Relaxed crystal structures

YNi2Ga5 (Immm), relaxed in r2SCAN:
{"group": "Immm", "cell": {"a": 3.882, "b": 6.962, "c": 9.447}, "sites": [["Y", "2a", 0, 0, 0], ["Ni", "4j", 0.5, 0, 0.2577], ["Ga", "2d", 0.5, 0, 0.5], ["Ga", "8l", 0, 0.1928, 0.3459]]}

YNi2Ga5 (Immm), relaxed in PBEsol:
{"group": "Immm", "cell": {"a": 3.851, "b": 6.96, "c": 9.393}, "sites": [["Y", "2a", 0, 0, 0], ["Ni", "4j", 0.5, 0, 0.2559], ["Ga", "2d", 0.5, 0, 0.5], ["Ga", "8l", 0, 0.1931, 0.3469]]}

Y2Tc3Si4 (P21/c), relaxed in r2SCAN:
{"group": "P2_1/c", "cell": {"a": 6.755, "b": 6.768, "c": 6.759, "beta": 110.18}, "sites": [["Y", "4e", 0.3081, 0.1679, 0.4416], ["Tc", "2a", 0, 0, 0], ["Tc", "4e", 0.2599, 0.6497, 0.2423], ["Si", "4e", 0.0144, 0.642, 0.8699], ["Si", "4e", 0.3955, 0.5525, 0.6203]]}

YNi3Ge2 (P6/mmm), relaxed in r2SCAN:
{"group": "P6/mmm", "cell": {"a": 5.253, "c": 3.692}, "sites": [["Y", "1a", 0, 0, 0], ["Ni", "3g", 0.5, 0, 0.5], ["Ge", "2c", "1/3", "2/3", 0]]}
